Relaxed crystal structures

YMnIn (P-62m), relaxed in r2SCAN:
{"group": "P-62m", "cell": {"a": 7.288, "c": 4.623}, "sites": [["Y", "3g", 0.5589, 0, 0.5], ["Mn", "3f", 0.2292, 0, 0], ["In", "2c", "1/3", "2/3", 0], ["In", "1b", 0, 0, 0.5]]}

YMnTl (P-62m), relaxed in r2SCAN:
{"group": "P-62m", "cell": {"a": 7.342, "c": 4.587}, "sites": [["Y", "3g", 0.5651, 0, 0.5], ["Mn", "3f", 0.2317, 0, 0], ["Tl", "2c", "1/3", "2/3", 0], ["Tl", "1b", 0, 0, 0.5]]}

YMnIn (P3m1), relaxed in r2SCAN:
{"group": "P3m1", "cell": {"a": 5.822, "c": 9.295}, "sites": [["Y", "1b", "1/3", "2/3", 0.0625], ["Y", "1b", "1/3", "2/3", 0.4173], ["Y", "1c", "2/3", "1/3", 0.54], ["Y", "1c", "2/3", "1/3", 0.9341], ["Mn", "3d", 0.8262, 0.1738, 0.228], ["Mn", "1a", 0, 0, 0.0031], ["In", "1a", 0, 0, 0.468], ["In", "3d", 0.1689, 0.8311, 0.746]]}

YMnZn (P-62m), relaxed in r2SCAN:
{"group": "P-62m", "cell": {"a": 6.998, "c": 4.375}, "sites": [["Y", "3g", 0.5794, 0, 0.5], ["Mn", "3f", 0.2311, 0, 0], ["Zn", "2c", "1/3", "2/3", 0], ["Zn", "1b", 0, 0, 0.5]]}

YMnIn (Cmcm), relaxed in r2SCAN:
{"group": "Cmcm", "cell": {"a": 5.622, "b": 10.126, "c": 9.54}, "sites": [["Y", "8f", 0, 0.3344, 0.0676], ["Mn", "8g", 0.2557, 0.0756, 0.25], ["In", "4a", 0, 0, 0], ["In", "4c", 0, 0.8144, 0.25]]}

YMnIn (Pnma), relaxed in r2SCAN:
{"group": "Pnma", "cell": {"a": 7.284, "b": 4.716, "c": 8.211}, "sites": [["Y", "4c", 0.0015, 0.25, 0.2126], ["Mn", "4c", 0.1862, 0.25, 0.5778], ["In", "4c", 0.2792, 0.25, 0.9083]]}

YMnIn (P63/mmc), relaxed in r2SCAN:
{"group": "P6_3/mmc", "cell": {"a": 4.835, "c": 6.906}, "sites": [["Y", "2a", 0, 0, 0], ["Mn", "2c", "1/3", "2/3", 0.25], ["In", "2d", "1/3", "2/3", 0.75]]}
